Relaxed point defects in Hf2ScN3 (P63mc)

Each is one defect in a periodic cell, named by the atoms that it adds and removes. Nearby atoms may have rearranged, and its site needn't be the most stable one. Unless it was free, the lattice is the bulk crystal's, which may come from another functional.

One N vacancy (Hf36N53Sc18), relaxed in r2SCAN:
107
Lattice="-9.5347 0 0 4.7673 -8.2573 0 0 0 15.7965" pbc="T T T"
N -1.575 -6.413 1.37
N 1.575 -6.413 1.37
N -6.372 -3.662 1.37
N -3.163 -3.662 1.37
N 0 -3.67 1.374
N -7.947 -0.935 1.37
N -4.767 -0.917 1.374
N -1.588 -0.935 1.37
Hf -3.169 -7.345 2.593
Hf 0 -7.335 2.594
Hf 3.169 -7.345 2.593
Hf -4.767 -4.577 2.593
Hf -1.6 -4.594 2.589
Hf 1.6 -4.594 2.589
Hf -6.36 -1.837 2.594
Hf -3.174 -1.837 2.594
Hf 0 -1.822 2.589
N -1.593 -8.255 3.881
N 1.593 -8.255 3.881
N -3.164 -5.497 3.896
N 0 -5.509 3.881
N 3.164 -5.497 3.896
N -7.942 -2.75 3.881
N -4.767 -2.757 3.881
N -1.593 -2.75 3.881
N 0 -0.016 3.896
Sc -4.767 -6.422 5.236
Sc -1.597 -6.42 5.26
Sc 1.597 -6.42 5.26
Sc -6.355 -3.678 5.26
Sc -3.18 -3.678 5.26
Sc 0 -3.67 5.268
Sc -7.952 -0.912 5.26
Sc -4.767 -0.917 5.262
Sc -1.583 -0.912 5.26
N -3.18 -7.339 6.496
N 0 -7.341 6.499
N 3.18 -7.339 6.496
N -4.767 -4.59 6.496
N -1.585 -4.585 6.5
N 1.585 -4.585 6.5
N -6.355 -1.834 6.499
N -3.18 -1.834 6.499
N 0 -1.84 6.5
Hf 4.767 -8.256 7.861
Hf -3.179 -5.506 7.861
Hf 0 -5.506 7.861
Hf 3.179 -5.506 7.861
Hf -7.944 -2.752 7.861
Hf -4.767 -2.751 7.864
Hf -1.59 -2.752 7.861
Hf -6.355 -0.001 7.864
Hf -3.179 -0.001 7.864
N -3.178 -7.34 9.271
N 0 -7.338 9.27
N 3.178 -7.34 9.271
N -4.767 -4.587 9.271
N -1.59 -4.588 9.271
N 1.59 -4.588 9.271
N -6.358 -1.836 9.27
N -3.177 -1.836 9.27
N 0 -1.834 9.271
Hf -4.767 -6.422 10.483
Hf -1.59 -6.424 10.487
Hf 1.59 -6.424 10.487
Hf -6.355 -3.669 10.487
Hf -3.18 -3.669 10.487
Hf 0 -3.67 10.481
Hf -7.944 -0.916 10.487
Hf -4.767 -0.917 10.485
Hf -1.59 -0.916 10.487
N -3.177 -5.504 11.78
N 0 -5.506 11.782
N 3.177 -5.504 11.78
N -7.944 -2.752 11.782
N -1.59 -2.752 11.782
N -4.767 -2.749 11.782
N -6.354 -0.002 11.782
N -3.181 -0.002 11.782
N 0 -0.001 11.78
Sc -3.186 -7.335 13.171
Sc 0 -7.343 13.162
Sc 3.186 -7.335 13.171
Sc -4.767 -4.597 13.171
Sc -1.585 -4.585 13.16
Sc 1.585 -4.585 13.16
Sc -6.354 -1.834 13.162
Sc -3.181 -1.834 13.162
Sc 0 -1.839 13.16
N -4.767 -6.422 14.427
N -1.588 -6.418 14.395
N 1.588 -6.418 14.395
N -6.361 -3.671 14.395
N -3.174 -3.671 14.395
N 0 -3.67 14.387
N -7.949 -0.921 14.395
N -4.767 -0.917 14.403
N -1.586 -0.921 14.395
Hf -3.168 -5.499 15.74
Hf 3.168 -5.499 15.74
Hf 0 -0.011 15.74
Hf -1.605 -8.248 15.766
Hf 1.605 -8.248 15.766
Hf 0 -5.508 15.762
Hf -7.943 -2.751 15.762
Hf -4.767 -2.771 15.766
Hf -1.592 -2.751 15.762
